Relaxed structures: Pm-3m LaZn(110) on Im-3m Cs(110)

4 cells of LaZn(110) on 3 of Cs(110), with [1-10] along [1-1-1]; the film is strained by +1.0% and +1.0% in the plane and −0.8% along its normal. The learned potential PET-MAD placed the film on the substrate, for up to three pairs of terminations. DFT then relaxed up to 6 Å on each side of the interface, with the rest of the substrate held and the rest of the film rigid, and the same atoms of each slab alone.

The interface (9 Cs, 20 La and 20 Zn atoms), relaxed in r2SCAN+rVV10:
49
Lattice="5.3352 0 0 0 15.0902 0 0 0 35.84" pbc="T T F"
Cs 0.001 -0.001 6.681
Cs 3.558 5.029 6.681
Cs 1.78 10.059 6.681
Cs 1.778 2.515 11.03
Cs 0 7.545 11.03
Cs 3.557 12.575 11.03
Cs 3.588 4.96 15.347
Cs 3.477 9.999 15.312
Cs 3.708 0.116 15.387
Zn 3.627 2.499 18.781
La 0.948 8.141 18.834
La 0.954 11.941 18.829
La 0.96 0.615 18.892
La 0.956 4.361 18.881
Zn 3.617 6.288 18.862
Zn 3.621 10.044 18.927
Zn 3.622 13.796 18.863
Zn 0.973 6.281 21.346
Zn 0.971 10.044 21.31
La 3.636 0.623 21.393
Zn 0.976 2.5 21.381
La 3.64 4.383 21.395
La 3.631 8.155 21.429
La 3.638 11.938 21.43
Zn 0.975 13.801 21.35
La 0.954 0.613 23.998
Zn 3.622 2.5 23.998
La 0.954 4.386 23.998
Zn 3.622 6.272 23.998
La 0.954 8.159 23.998
Zn 3.622 10.045 23.998
La 0.954 11.931 23.998
Zn 3.622 13.817 23.998
La 3.621 0.608 26.54
La 3.621 4.38 26.54
La 3.621 8.153 26.54
La 3.621 11.925 26.54
Zn 0.956 2.5 26.686
Zn 0.956 6.273 26.686
Zn 0.956 10.046 26.686
Zn 0.956 13.818 26.686
Zn 3.62 2.502 29.073
Zn 3.62 6.275 29.073
Zn 3.62 10.047 29.073
Zn 3.62 13.82 29.073
La 0.955 0.618 29.18
La 0.955 4.39 29.18
La 0.955 8.163 29.18
La 0.955 11.935 29.18

The strained slab of Pm-3m LaZn(110) alone (20 La and 20 Zn atoms), relaxed in r2SCAN+rVV10:
40
Lattice="5.3352 0 0 0 15.0902 0 0 0 24" pbc="T T F"
La 0.992 0.612 6.795
La 0.991 4.394 6.818
La 0.994 8.164 6.803
La 0.995 11.921 6.807
Zn 3.666 2.504 6.934
Zn 3.664 6.27 6.932
Zn 3.664 10.054 6.927
Zn 3.664 13.807 6.939
Zn 0.95 2.493 9.294
Zn 0.955 6.272 9.303
Zn 0.952 10.043 9.296
Zn 0.947 13.822 9.295
La 3.623 0.617 9.43
La 3.628 4.395 9.441
La 3.627 8.157 9.424
La 3.63 11.919 9.435
La 0.971 0.611 11.987
Zn 3.639 2.497 11.987
La 0.971 4.383 11.987
Zn 3.639 6.269 11.987
La 0.971 8.156 11.987
Zn 3.639 10.042 11.987
La 0.971 11.928 11.987
Zn 3.639 13.814 11.987
La 3.638 0.605 14.529
La 3.638 4.377 14.529
La 3.638 8.15 14.529
La 3.638 11.922 14.529
Zn 0.974 2.498 14.675
Zn 0.974 6.27 14.675
Zn 0.974 10.043 14.675
Zn 0.974 13.815 14.675
Zn 3.638 2.499 17.063
Zn 3.638 6.272 17.063
Zn 3.638 10.044 17.063
Zn 3.638 13.817 17.063
La 0.972 0.615 17.169
La 0.972 4.388 17.169
La 0.972 8.16 17.169
La 0.972 11.933 17.169
